Relaxed structures from a DFT study of the intrinsic stacking fault on (111) in a random zinc-blende GaAs0.917Bi0.083 alloy

They can include metastable forms and reference structures, such as a clean host or a free molecule. Learned potentials proposed many of the starting structures, and made any amorphous part.

The alloy (As66Bi6Ga72), relaxed in r2SCAN:
144
Lattice="12.1411 -7.0097 0 0 14.0193 0 -2.0235 1.1683 19.8586" pbc="T T T"
Ga 10.134 -1.2 0.183
Ga -0.03 2.315 0.435
Ga 2.071 5.828 0.41
Ga 10.108 5.841 0.434
Ga 0.044 9.372 0.403
Ga 4.055 9.378 0.408
Ga 2.007 12.83 0.42
Ga 8.108 -4.655 0.451
Ga 6.058 -1.152 0.45
Ga 3.9 2.245 0.492
Ga 8.221 2.259 0.495
Ga 6.076 6.012 0.481
As 6.008 -1.161 2.931
Bi 10.1 -1.181 2.856
As 0.016 2.301 2.91
As 8.07 2.359 2.95
As 2.125 5.823 2.882
As 10.112 5.835 2.917
As 6.081 5.87 2.943
As 4.071 9.35 2.891
As 8.077 9.308 2.933
As 0.038 9.43 2.873
As 2.019 12.85 2.903
As 4.014 2.322 2.955
Ga 0.172 7.103 3.591
Ga 6.074 -3.501 3.749
Ga 6.04 3.53 3.723
Ga 10.106 3.496 3.737
Ga 4.087 7.034 3.75
Ga 2.074 10.53 3.713
Ga 0.004 14.007 3.712
Ga 10.123 -3.673 3.81
Ga 4.003 -0.003 3.762
Ga 7.942 0.071 3.809
Ga 2.007 3.5 3.763
Ga 8.097 6.994 3.759
As -0.005 0.024 6.168
As 4.037 -0.002 6.227
As 2.045 3.457 6.23
As 6.057 3.508 6.205
As 10.071 3.538 6.19
Bi 0.018 7.013 6.237
As 4.109 7.012 6.215
As 8.095 7.013 6.224
As 2.075 10.538 6.174
As 6.068 10.513 6.22
As 10.091 -3.586 6.266
As 7.996 -0.002 6.255
Ga 0.008 11.696 6.859
Ga 4.06 -2.314 7.035
Ga 2.026 1.132 7.045
Ga 4.048 4.675 7.043
Ga 8.064 4.701 7.026
Ga 6.099 8.185 7.048
Ga 8.084 -2.352 7.051
Ga 6.016 1.188 7.07
Ga 9.949 1.238 7.059
Ga 0.002 4.489 7.094
Ga 10.105 8.122 7.078
Ga 2.196 8.255 7.099
As 10.09 -5.826 9.545
As 4.094 -2.333 9.505
As 8.091 -2.347 9.519
As 10.042 1.112 9.504
As 2.047 1.196 9.523
As 6.064 1.18 9.533
As 0.014 4.616 9.541
As 4.053 4.668 9.514
As 8.034 4.69 9.5
As 2.114 8.132 9.536
As 6.069 8.188 9.521
Bi 0 11.705 9.506
Ga 0 9.152 10.208
Ga 8.076 -4.661 10.349
Ga 6.084 -1.164 10.322
Ga 10.126 -1.224 10.313
Ga 4.056 2.354 10.346
Ga 8.081 2.371 10.337
Ga 2.037 5.798 10.338
Ga 6.04 5.859 10.339
Ga 2.183 -1.089 10.412
Ga -0.003 2.299 10.371
Ga 9.951 5.911 10.422
Ga 4.071 9.374 10.374
As 6.057 -1.164 12.785
As 10.124 -1.232 12.781
As -0.013 2.313 12.823
As 4.04 2.346 12.817
As 8.044 2.37 12.783
As 2.043 5.793 12.815
As 6.058 5.859 12.81
As 8.084 9.346 12.825
As 4.108 9.376 12.828
As 2.077 -1.103 12.868
As 10.051 5.901 12.877
Bi 0.004 9.328 12.859
Ga 8.105 0.002 13.471
Ga 10.103 -3.544 13.639
Ga 2.009 3.468 13.624
Ga 6.042 3.52 13.611
Ga 4.041 7.034 13.613
Ga 6.106 -3.484 13.65
Ga 4.082 0.044 13.674
Ga 9.966 3.593 13.705
Ga 0.007 6.824 13.727
Ga 8.044 7.043 13.69
Ga 2.183 10.612 13.71
Ga -0.006 14.017 13.658
As 10.149 -3.567 16.113
As -0.004 0.004 16.125
As 4.005 0.012 16.141
Bi 8.096 0.002 16.127
As 1.991 3.487 16.083
As 6.059 3.556 16.07
As 4.052 7.041 16.068
As 6.042 10.477 16.12
As 10.12 3.57 16.16
As 0.065 6.961 16.177
As 8.073 7.012 16.158
As 2.066 10.542 16.165
Ga 4.014 4.7 16.759
Ga 2.067 8.187 16.943
Ga 0.026 11.713 16.944
Ga 8.1 -2.536 16.972
Ga 4.074 -2.315 17.004
Ga 1.994 1.174 16.957
Ga 5.911 1.286 16.986
Ga 10.286 1.258 16.99
Ga -0.004 4.637 16.997
Ga 8.073 4.681 16.993
Ga 10.117 8.144 16.966
Ga 6.05 8.165 16.966
As 8.096 -2.4 19.42
As 1.99 1.13 19.449
As 6.053 1.161 19.435
Bi 4.034 4.678 19.429
As -1.96 8.2 19.447
As 2.026 8.231 19.431
As 0.02 11.692 19.426
As 4.07 -2.315 19.482
As -0.053 4.647 19.471
As 8.127 4.67 19.471
As 6.088 8.224 19.455
As 10.109 8.163 19.454

The alloy (As66Bi6Ga72), relaxed in r2SCAN:
144
Lattice="12.1411 -7.0097 0 0 14.0193 0 0 -2.3366 19.8593" pbc="T T T"
Ga 12.096 -4.712 0.249
Ga 8.098 -4.649 0.447
Ga 1.998 -1.188 0.404
Ga 10.13 -1.193 0.379
Ga 10.113 5.837 0.433
Ga 2.051 5.855 0.408
Ga 0.037 9.354 0.438
Ga 4.047 9.384 0.416
Ga 6.059 -1.154 0.456
Ga 3.919 2.237 0.454
Ga 8.235 2.266 0.508
Ga 6.078 6.014 0.472
As 8.036 -4.669 2.927
Bi 12.121 -4.692 2.905
As 2.038 -1.2 2.89
As 6.057 -1.159 2.934
As 10.076 -1.14 2.875
As 4.113 2.304 2.908
As 10.098 5.8 2.924
As 2.068 5.915 2.877
As 6.098 5.87 2.932
As 0.009 9.343 2.917
As 4.048 9.355 2.901
As 8.132 2.323 2.962
Ga 2.187 3.601 3.631
Ga 6.035 -3.493 3.742
Ga 12.118 -0.017 3.702
Ga 6.115 3.515 3.707
Ga 4.093 7.037 3.728
Ga 2.035 10.512 3.709
Ga 9.958 -3.416 3.791
Ga 0.004 -0.184 3.815
Ga 4.029 -0.016 3.765
Ga 8.077 0.005 3.757
Ga 10.133 3.484 3.759
Ga 8.11 7.021 3.769
As 6.063 -3.5 6.215
As 10.016 -3.497 6.243
As 4.072 -0.059 6.231
As 8.085 -0.007 6.227
As 12.087 0.027 6.165
As 6.137 3.502 6.188
As 10.123 3.508 6.224
As 4.093 7.038 6.184
As 8.098 7.011 6.232
As 2.02 10.542 6.166
As 12.116 -7.098 6.27
Bi 2.039 3.511 6.268
Ga 2.018 8.192 6.85
Ga 10.113 -5.848 7.049
Ga 6.071 1.171 7.037
Ga 10.092 1.196 7.024
Ga 8.122 4.677 7.045
Ga 6.084 8.208 7.028
Ga 4.052 -2.378 7.052
Ga 8.039 -2.323 7.081
Ga 11.963 -2.261 7.062
Ga 2.029 0.978 7.093
Ga 12.131 4.614 7.086
Ga 4.231 4.749 7.093
As 10.115 -5.844 9.518
As 12.062 -2.386 9.505
As 4.068 -2.306 9.529
As 8.086 -2.324 9.54
As 2.036 1.113 9.542
As 6.072 1.167 9.51
As 10.057 1.191 9.497
As 4.141 4.632 9.532
As 8.089 4.684 9.519
Bi 2.018 8.209 9.499
As 6.118 8.186 9.499
As 12.112 4.689 9.552
Ga 2.024 5.654 10.196
Ga 8.107 -4.669 10.324
Ga 6.079 -1.148 10.346
Ga 10.103 -1.127 10.335
Ga 0.01 2.284 10.313
Ga 4.058 2.297 10.34
Ga 8.059 2.353 10.337
Ga 10.098 5.857 10.346
Ga 2.018 -1.203 10.379
Ga 11.973 2.406 10.429
Ga 6.095 5.874 10.373
Ga 4.208 9.426 10.411
As 8.082 -4.676 12.786
As 2.009 -1.194 12.831
As 6.068 -1.162 12.817
As 10.071 -1.134 12.78
As 0.01 2.269 12.781
As 4.065 2.288 12.819
As 8.078 2.343 12.809
Bi 2.032 5.823 12.848
As 10.109 5.837 12.823
As 6.134 5.869 12.827
As 12.077 2.388 12.882
As 4.111 9.407 12.867
Ga 10.13 -3.501 13.453
Ga 4.036 -0.04 13.621
Ga 8.07 0.006 13.621
Ga 6.065 3.528 13.613
Ga 2.025 10.504 13.65
Ga 12.122 -7.048 13.651
Ga 6.114 -3.46 13.68
Ga 11.995 0.079 13.711
Ga 2.027 3.327 13.728
Ga 10.062 3.531 13.679
Ga 8.132 7.026 13.653
Ga 4.208 7.104 13.71
Bi 10.117 -3.49 16.106
As 0.021 -0.054 16.128
As 4.022 -0.018 16.077
As 8.088 0.039 16.084
As 6.075 3.539 16.069
As 10.086 3.499 16.142
As 8.062 6.975 16.123
As 2.028 10.509 16.112
As 6.041 -3.488 16.152
As 2.079 3.471 16.18
As 4.085 7.038 16.166
As 0.001 7.065 16.169
Ga 6.047 1.196 16.752
Ga 4.02 -2.334 16.949
Ga 12.138 4.62 16.921
Ga 4.089 4.685 16.945
Ga 10.104 -6.004 16.972
Ga 7.953 -2.23 17.025
Ga 2.035 1.144 16.981
Ga 10.1 1.173 16.997
Ga 8.077 4.663 16.967
Ga 0.146 4.754 17.015
Ga 2.044 8.203 16.953
Ga 6.091 8.2 17.004
As 10.088 -5.858 19.421
As 4.014 -2.386 19.438
As 1.989 1.158 19.445
Bi 6.075 1.177 19.419
As 12.127 4.625 19.392
As 4.046 4.731 19.434
As 2.029 8.18 19.439
As 8.095 -2.351 19.489
As 10.16 1.162 19.477
As 0.028 4.687 19.48
As 8.116 4.722 19.458
As 6.084 8.201 19.479

The alloy (As66Bi6Ga72), relaxed in r2SCAN:
144
Lattice="12.1411 -7.0097 0 0 14.0193 0 2.0235 1.1683 19.8595" pbc="T T T"
Ga 2.034 5.825 0.243
Ga 10.14 -1.186 0.39
Ga 12.169 2.338 0.422
Ga 10.114 5.839 0.43
Ga 6.092 6.008 0.446
Ga 4.049 9.4 0.383
Ga 8.112 9.366 0.438
Ga 2 12.826 0.422
Ga 12.119 -4.705 0.451
Ga 6.065 -1.151 0.45
Ga 3.894 2.25 0.471
Ga 8.231 2.27 0.513
As 12.123 -4.725 2.933
As 6.068 -1.159 2.925
As 10.069 -1.171 2.891
As 4.042 2.289 2.932
As 12.1 2.373 2.903
Bi 2.02 5.821 2.901
As 10.122 5.839 2.913
As 6.159 5.865 2.904
As 8.117 9.348 2.911
As 4.076 9.435 2.86
As 2.018 12.84 2.907
As 8.112 2.333 2.97
Ga 4.214 7.128 3.629
Ga 10.127 -3.5 3.745
Ga 4.043 -0.019 3.729
Ga 6.063 3.508 3.72
Ga 12.135 6.975 3.741
Ga 1.998 10.502 3.717
Ga 6.113 10.53 3.713
Ga 8.074 -0.004 3.751
Ga 11.985 0.082 3.779
Ga 2.017 3.323 3.834
Ga 10.108 3.532 3.767
Ga 8.146 7.03 3.751
As 10.117 -3.505 6.216
As 4.039 0.017 6.179
As 8.091 -0.003 6.22
As 12.039 0.004 6.234
As 6.098 3.456 6.201
As 10.114 3.51 6.234
As 8.166 7.008 6.216
As 12.139 7.006 6.212
As 1.972 10.543 6.176
As 6.12 10.536 6.175
As 1.992 3.421 6.282
Bi 4.064 7.021 6.267
Ga 4.049 11.686 6.86
Ga 8.106 -2.315 7.029
Ga 12.126 -2.343 7.049
Ga 6.076 1.133 7.033
Ga 8.093 4.674 7.044
Ga 12.118 4.703 7.036
Ga 10.151 8.185 7.049
Ga 2.004 1.106 7.079
Ga 10.066 1.184 7.073
Ga 4.055 4.484 7.085
Ga 1.843 8.251 7.061
Ga 6.254 8.255 7.103
As 8.135 -2.334 9.5
As 12.131 -2.344 9.517
As 1.989 1.182 9.545
As 6.091 1.199 9.515
As 10.108 1.177 9.534
As 4.059 4.615 9.535
As 8.093 4.667 9.515
As 12.081 4.691 9.507
As 1.94 8.123 9.505
As 6.163 8.134 9.541
As 10.112 8.187 9.522
Bi 4.041 11.703 9.508
Ga 4.044 9.15 10.206
Ga 12.118 -4.66 10.345
Ga 10.124 -1.167 10.321
Ga 8.102 2.352 10.343
Ga 12.124 2.371 10.34
Ga 2.031 5.785 10.308
Ga 6.08 5.799 10.341
Ga 10.084 5.856 10.34
Ga 6.228 -1.085 10.408
Ga 4.04 2.298 10.369
Ga 8.119 9.377 10.382
Ga 1.856 12.922 10.428
As 12.132 -4.675 12.82
As 10.103 -1.167 12.782
As 4.035 2.315 12.824
As 8.095 2.346 12.813
As 12.096 2.368 12.785
As 2.037 5.777 12.777
As 6.091 5.795 12.819
As 10.11 5.853 12.813
As 8.164 9.38 12.837
As 6.133 -1.095 12.867
Bi 4.058 9.327 12.857
As 1.964 12.911 12.879
Ga 12.151 -0.004 13.453
Ga 2.002 3.466 13.636
Ga 6.063 3.466 13.616
Ga 10.095 3.514 13.62
Ga 8.093 7.033 13.61
Ga 10.164 -3.48 13.662
Ga 4.046 -0.001 13.659
Ga 8.138 0.05 13.683
Ga 4.054 6.828 13.737
Ga 12.095 7.041 13.688
Ga 1.878 10.602 13.701
Ga 6.233 10.619 13.705
As 10.104 -3.532 16.136
As 4.044 0.004 16.127
Bi 12.128 -0.007 16.106
As 2.036 3.443 16.111
As 6.044 3.481 16.071
As 10.108 3.544 16.083
As 8.103 7.039 16.062
As 8.064 0.021 16.155
As 4.101 6.966 16.189
As 12.122 7.01 16.155
As 2.02 10.58 16.154
As 6.109 10.551 16.157
Ga 8.063 4.697 16.754
Ga 6.121 8.196 16.926
Ga 4.063 11.711 16.946
Ga 12.153 -2.51 17.019
Ga 8.123 -2.312 16.997
Ga 2.023 1.136 16.963
Ga 6.043 1.171 16.96
Ga 9.979 1.276 17.028
Ga 4.039 4.617 16.962
Ga 12.119 4.681 16.994
Ga 10.103 8.169 16.957
Ga 2.151 8.267 16.974
As 3.986 4.622 19.422
Bi 8.086 4.668 19.423
As 2.033 8.203 19.428
As 6.081 8.241 19.406
As 10.148 8.228 19.44
As 4.043 11.688 19.431
As 12.154 -2.365 19.483
As 8.122 -2.309 19.468
As 6.036 1.125 19.452
As 2.016 1.153 19.452
As 10.126 1.156 19.493
As 12.177 4.669 19.473

The alloy (As66Bi6Ga72), relaxed in r2SCAN:
144
Lattice="12.1411 -7.0097 0 0 14.0193 0 0 -2.3366 19.8577" pbc="T T T"
Ga 12.1 -2.325 0.173
Ga 10.135 -5.839 0.437
Ga 4.041 -2.36 0.389
Ga 8.104 -2.365 0.408
Ga 2.026 1.129 0.394
Ga 10.115 1.186 0.411
Ga 3.921 4.764 0.416
Ga 2.02 8.212 0.438
Ga 6.076 8.174 0.42
Ga 0.031 11.691 0.4
Ga 6.052 1.002 0.506
Ga 8.231 4.766 0.465
Bi 12.118 -2.331 2.835
As 10.096 -5.892 2.921
As 4.06 -2.339 2.87
As 8.047 -2.343 2.898
As 2.059 1.082 2.866
As 10.082 1.224 2.895
As 4.106 4.694 2.87
As 8.125 4.693 2.926
As 2.049 8.236 2.921
As 6.078 8.173 2.9
As 0.002 11.696 2.884
As 6.068 1.135 2.963
Ga 2.179 3.403 3.604
Ga 6.043 -3.513 3.722
Ga 0.006 -0.004 3.744
Ga 6.111 3.503 3.695
Ga 10.126 3.538 3.74
Ga 4.062 7.012 3.727
Ga 2.039 10.574 3.701
Ga 9.966 -3.594 3.781
Ga 4.059 -0.048 3.757
Ga 8.105 -0.013 3.758
Ga 12.122 0.169 3.757
Ga 8.081 6.996 3.76
As 12.117 -7.054 6.232
As 6.061 -3.502 6.209
As 10.017 -3.531 6.242
As 4.071 -0.06 6.238
As 8.099 -0.003 6.238
As 12.085 0.065 6.215
As 6.14 3.497 6.187
As 10.117 3.519 6.219
As 4.091 7.038 6.193
As 8.089 7.014 6.239
As 2.022 10.559 6.169
Bi 2.038 3.483 6.254
Ga 2.028 8.211 6.877
Ga 11.963 -2.264 7.034
Ga 6.073 1.167 7.042
Ga 6.081 8.209 7.04
Ga 10.111 -5.857 7.07
Ga 4.056 -2.374 7.06
Ga 8.044 -2.332 7.068
Ga 2.028 0.972 7.121
Ga 10.089 1.217 7.059
Ga 12.128 4.646 7.05
Ga 4.226 4.741 7.08
Ga 8.117 4.682 7.05
As 10.113 -5.853 9.532
As 12.061 -2.391 9.486
As 4.072 -2.311 9.536
As 8.091 -2.33 9.53
As 6.075 1.164 9.516
As 10.051 1.197 9.524
As 4.134 4.623 9.521
As 8.087 4.681 9.525
As 12.11 4.705 9.525
Bi 2.025 8.211 9.521
As 6.114 8.185 9.511
As 2.036 1.105 9.562
Ga 2.02 5.648 10.191
Ga 8.107 -4.67 10.328
Ga 6.086 -1.152 10.345
Ga 10.106 -1.133 10.334
Ga 0.007 2.285 10.317
Ga 4.06 2.295 10.343
Ga 2.017 -1.211 10.383
Ga 8.054 2.356 10.358
Ga 11.975 2.426 10.418
Ga 6.087 5.868 10.37
Ga 10.096 5.852 10.35
Ga 4.211 9.429 10.432
As 8.084 -4.671 12.789
As 2.01 -1.192 12.834
As 6.075 -1.161 12.815
As 10.073 -1.135 12.78
As 0.008 2.277 12.786
As 4.066 2.293 12.821
As 8.079 2.351 12.83
Bi 2.028 5.825 12.844
As 10.109 5.842 12.824
As 6.127 5.869 12.826
As 12.08 2.41 12.872
As 4.108 9.415 12.887
Ga 10.129 -3.501 13.476
Ga 12.123 -7.045 13.646
Ga 4.042 -0.039 13.614
Ga 8.075 0.006 13.624
Ga 6.061 3.531 13.629
Ga 8.126 7.026 13.644
Ga 6.119 -3.459 13.686
Ga 11.995 0.098 13.688
Ga 2.028 3.328 13.731
Ga 10.068 3.54 13.689
Ga 4.203 7.105 13.711
Ga 2.021 10.514 13.672
Bi 10.119 -3.509 16.133
As 0.023 -0.053 16.123
As 4.028 -0.028 16.067
As 8.095 0.028 16.088
As 6.067 3.532 16.087
As 8.056 6.96 16.112
As -0.001 7.089 16.143
As 2.025 10.516 16.139
As 6.048 -3.502 16.155
As 2.07 3.464 16.184
As 10.1 3.51 16.153
As 4.077 7.029 16.166
Ga 6.05 1.181 16.75
Ga 4.037 -2.339 16.946
Ga 10.098 -6.038 16.972
Ga 7.954 -2.243 17.032
Ga 2.039 1.129 16.969
Ga 10.101 1.187 16.985
Ga 4.07 4.679 16.951
Ga 8.078 4.651 16.963
Ga 0.146 4.789 16.977
Ga 2.044 8.204 16.952
Ga 6.089 8.183 16.993
Ga 0.001 11.656 16.956
As 10.088 -5.891 19.407
As 4.034 -2.382 19.42
As 1.998 1.137 19.416
Bi 6.081 1.154 19.406
As 10.159 1.185 19.45
As 0.02 4.73 19.417
As 4.025 4.729 19.43
As 8.117 4.717 19.439
As 12.136 4.669 19.429
As 2.027 8.179 19.426
As 8.095 -2.361 19.487
As 6.08 8.172 19.453

The alloy (As66Bi6Ga72), relaxed in r2SCAN:
144
Lattice="12.1411 -7.0097 0 0 14.0193 0 2.0235 1.1683 19.8604" pbc="T T T"
Ga 12.115 -2.332 0.202
Ga 8.112 -2.364 0.401
Ga 2.021 1.153 0.417
Ga 10.116 1.186 0.414
Ga 3.899 4.736 0.429
Ga 12.169 4.683 0.402
Ga 2.003 8.219 0.393
Ga 6.086 8.177 0.388
Ga 10.135 8.182 0.431
Ga 4.035 11.658 0.407
Ga 6.056 1.004 0.491
Ga 8.226 4.764 0.469
As 8.061 -2.342 2.888
Bi 12.139 -2.336 2.878
As 2.046 1.129 2.897
As 6.078 1.139 2.941
As 10.089 1.223 2.902
As 4.067 4.655 2.888
As 8.115 4.687 2.933
As 12.136 4.688 2.887
As 10.096 8.133 2.911
As 2.024 8.24 2.859
As 6.091 8.172 2.855
As 4.047 11.678 2.894
Ga 4.041 7.018 3.576
Ga 4.056 -0.015 3.72
Ga 8.107 -0.013 3.748
Ga 6.096 3.498 3.704
Ga 10.12 3.537 3.749
Ga 8.085 6.996 3.743
Ga 12.145 7.012 3.736
Ga 2.014 10.543 3.705
Ga 6.062 10.497 3.691
Ga 9.976 -3.593 3.791
Ga 12.134 0.175 3.768
Ga 2.16 3.415 3.803
As 4.045 0.024 6.182
As 8.106 -0.004 6.227
As 12.077 0.025 6.232
As 6.106 3.452 6.203
As 10.118 3.513 6.231
Bi 4.042 7.004 6.237
As 8.153 7.005 6.22
As 12.137 7.021 6.218
As 6.115 10.536 6.169
As 1.97 10.552 6.181
As 10.095 -3.52 6.257
As 2.025 3.436 6.267
Ga 4.048 11.691 6.863
Ga 12.14 -2.339 7.021
Ga 6.086 1.133 7.04
Ga 8.094 4.671 7.049
Ga 12.121 4.712 7.039
Ga 8.095 -2.316 7.05
Ga 2.012 1.119 7.07
Ga 10.086 1.187 7.067
Ga 4.072 4.486 7.11
Ga 10.139 8.176 7.073
Ga 1.86 8.265 7.09
Ga 6.234 8.251 7.08
As 8.131 -2.331 9.516
As 12.137 -2.341 9.499
As 1.994 1.192 9.538
As 6.098 1.198 9.523
As 10.119 1.178 9.53
As 8.099 4.667 9.521
As 12.083 4.697 9.512
As 1.951 8.131 9.525
As 6.152 8.129 9.523
As 10.112 8.181 9.54
Bi 4.046 11.709 9.511
As 4.068 4.618 9.553
Ga 4.051 9.158 10.217
Ga 12.121 -4.655 10.342
Ga 10.132 -1.166 10.318
Ga 8.11 2.351 10.344
Ga 12.127 2.376 10.344
Ga 2.031 5.785 10.31
Ga 6.087 5.801 10.348
Ga 6.227 -1.084 10.426
Ga 4.045 2.298 10.373
Ga 10.084 5.853 10.358
Ga 8.108 9.37 10.373
Ga 1.86 12.93 10.423
As 12.13 -4.673 12.819
As 10.104 -1.171 12.781
As 4.033 2.311 12.826
As 8.097 2.34 12.815
As 12.092 2.368 12.788
As 2.029 5.774 12.779
As 6.089 5.793 12.825
As 10.103 5.85 12.83
As 8.148 9.371 12.83
As 6.127 -1.104 12.884
Bi 4.052 9.329 12.864
As 1.962 12.915 12.876
Ga 12.149 -0.002 13.466
Ga 10.15 -3.489 13.647
Ga 2.004 3.465 13.643
Ga 6.064 3.461 13.615
Ga 10.094 3.51 13.631
Ga 8.085 7.033 13.628
Ga 4.044 0 13.668
Ga 8.138 0.044 13.683
Ga 4.049 6.827 13.729
Ga 12.094 7.044 13.684
Ga 1.873 10.608 13.7
Ga 6.228 10.608 13.721
As 10.085 -3.547 16.119
As 4.051 0.01 16.135
Bi 12.14 -0.002 16.121
As 2.047 3.452 16.119
As 6.054 3.479 16.07
As 10.118 3.54 16.093
As 8.094 7.043 16.085
As 8.07 0.012 16.155
As 4.095 6.971 16.181
As 12.132 7.019 16.151
As 6.105 10.536 16.176
As 2.024 10.594 16.154
Ga 8.072 4.695 16.752
Ga 4.07 11.718 16.947
Ga 12.13 -2.525 16.976
Ga 8.115 -2.322 16.995
Ga 2.03 1.145 16.963
Ga 6.058 1.169 16.958
Ga 9.98 1.266 17.029
Ga 4.061 4.636 16.957
Ga 12.125 4.696 16.99
Ga 6.095 8.18 16.959
Ga 10.109 8.157 16.957
Ga 2.163 8.286 16.973
As 12.122 -2.383 19.415
As 6.048 1.126 19.439
As 2.025 1.168 19.44
As 4.015 4.638 19.402
Bi 8.097 4.664 19.408
As 2.032 8.222 19.413
As 6.044 8.219 19.439
As 10.148 8.216 19.429
As 4.048 11.695 19.417
As 8.103 -2.333 19.452
As 10.122 1.144 19.482
As 12.179 4.69 19.455

The alloy (As66Bi6Ga72), relaxed in r2SCAN:
144
Lattice="12.1411 -7.0097 0 0 14.0193 0 -2.0235 1.1683 19.8587" pbc="T T T"
Ga 12.115 -2.349 0.177
Ga 10.13 -5.837 0.424
Ga 8.107 -2.368 0.411
Ga 2.029 1.156 0.418
Ga 10.101 1.191 0.377
Ga 2.042 8.221 0.387
Ga 6.072 8.174 0.423
Ga 0.034 11.69 0.417
Ga 4.043 11.665 0.393
Ga 6.051 1.006 0.501
Ga 3.9 4.756 0.466
Ga 8.221 4.769 0.458
As 10.061 1.231 2.847
Bi -0.003 4.655 2.844
As 4.062 -2.33 2.875
As 8.052 -2.35 2.904
As 2.064 1.131 2.898
As 4.064 4.685 2.937
As 8.103 4.7 2.917
As 10.086 8.137 2.901
As 2.087 8.246 2.852
As 6.068 8.176 2.906
As 0.008 11.693 2.907
As 6.065 1.143 2.956
Ga 0.005 7.207 3.581
Ga 0.005 0.026 3.708
Ga 8.098 -0.015 3.741
Ga 6.093 3.508 3.711
Ga 10.099 3.533 3.715
Ga 4.052 7.019 3.749
Ga 8.077 7.003 3.749
Ga 2.061 10.547 3.702
Ga 6.044 10.509 3.73
Ga 9.976 -3.593 3.793
Ga 4.056 -0.034 3.753
Ga 2.156 3.416 3.808
As -0.002 0.035 6.176
As 4.046 -0.011 6.23
As 8.039 -0.016 6.218
As 6.071 3.504 6.206
As 10.068 3.532 6.188
Bi 0.004 7.024 6.236
As 4.11 7.004 6.224
As 8.083 7.016 6.225
As 2.073 10.544 6.176
As 6.067 10.513 6.219
As 10.065 -3.575 6.261
As 2.077 3.428 6.271
Ga 0.001 11.699 6.858
Ga 4.061 -2.32 7.042
Ga 6.044 1.173 7.038
Ga 8.069 4.702 7.032
Ga 8.079 -2.346 7.067
Ga 2.038 1.112 7.079
Ga 9.95 1.24 7.089
Ga 0.003 4.484 7.064
Ga 4.064 4.669 7.065
Ga 10.097 8.129 7.068
Ga 6.094 8.19 7.06
Ga 2.195 8.257 7.089
As 10.086 -5.818 9.537
As 4.091 -2.335 9.512
As 8.084 -2.342 9.53
As 10.035 1.116 9.525
As 2.05 1.186 9.548
As 6.076 1.173 9.511
As 0.011 4.617 9.522
As 4.06 4.668 9.531
As 8.034 4.694 9.506
As 2.107 8.131 9.527
As 6.065 8.187 9.532
Bi -0.003 11.711 9.507
Ga -0.001 9.157 10.206
Ga 6.081 -1.162 10.327
Ga 10.127 -1.226 10.315
Ga 4.071 2.345 10.34
Ga 8.075 2.375 10.345
Ga 2.033 5.797 10.334
Ga 8.074 -4.659 10.35
Ga 2.183 -1.098 10.431
Ga -0.006 2.302 10.369
Ga 6.043 5.858 10.358
Ga 9.952 5.919 10.421
Ga 4.064 9.37 10.377
As 6.06 -1.168 12.788
As 10.129 -1.236 12.784
As -0.011 2.315 12.823
As 4.058 2.337 12.812
As 8.047 2.368 12.789
As 2.043 5.791 12.813
As 6.064 5.851 12.83
As 8.089 9.345 12.825
As 4.105 9.369 12.83
As 2.085 -1.11 12.886
As 10.058 5.906 12.875
Bi 0.009 9.328 12.856
Ga 8.107 0.001 13.471
Ga 6.105 -3.49 13.644
Ga 10.103 -3.544 13.65
Ga 2.023 3.461 13.605
Ga 6.049 3.511 13.635
Ga 4.041 7.029 13.619
Ga -0.001 0 13.662
Ga 4.092 0.042 13.685
Ga 9.971 3.597 13.698
Ga 0.006 6.828 13.728
Ga 8.05 7.046 13.691
Ga 2.183 10.604 13.723
As 10.14 -3.555 16.128
As -0.002 0.011 16.131
Bi 8.092 0.003 16.127
As 2.005 3.478 16.06
As 6.063 3.541 16.1
As 4.044 7.038 16.077
As 6.031 10.471 16.112
As 4.014 0.006 16.154
As 10.114 3.584 16.152
As 0.045 6.972 16.18
As 8.078 7.026 16.156
As 2.052 10.534 16.177
Ga 4.016 4.694 16.76
Ga 2.051 8.175 16.948
Ga 0.018 11.72 16.944
Ga 8.073 -2.525 16.969
Ga 4.064 -2.329 16.997
Ga 2.006 1.171 16.952
Ga 5.922 1.261 17.024
Ga 10.26 1.279 16.985
Ga 0.021 4.637 16.957
Ga 8.076 4.702 16.985
Ga 6.051 8.161 16.96
Ga 10.122 8.156 16.97
As 10.122 -5.842 19.448
As 8.067 -2.384 19.403
As 2.003 1.13 19.43
As 10.14 1.215 19.426
As -0.015 4.642 19.403
Bi 4.039 4.667 19.42
As 8.134 4.701 19.447
As 2.012 8.214 19.427
As 6.088 8.224 19.435
As 0.006 11.698 19.414
As 4.057 -2.342 19.458
As 6.062 1.137 19.475
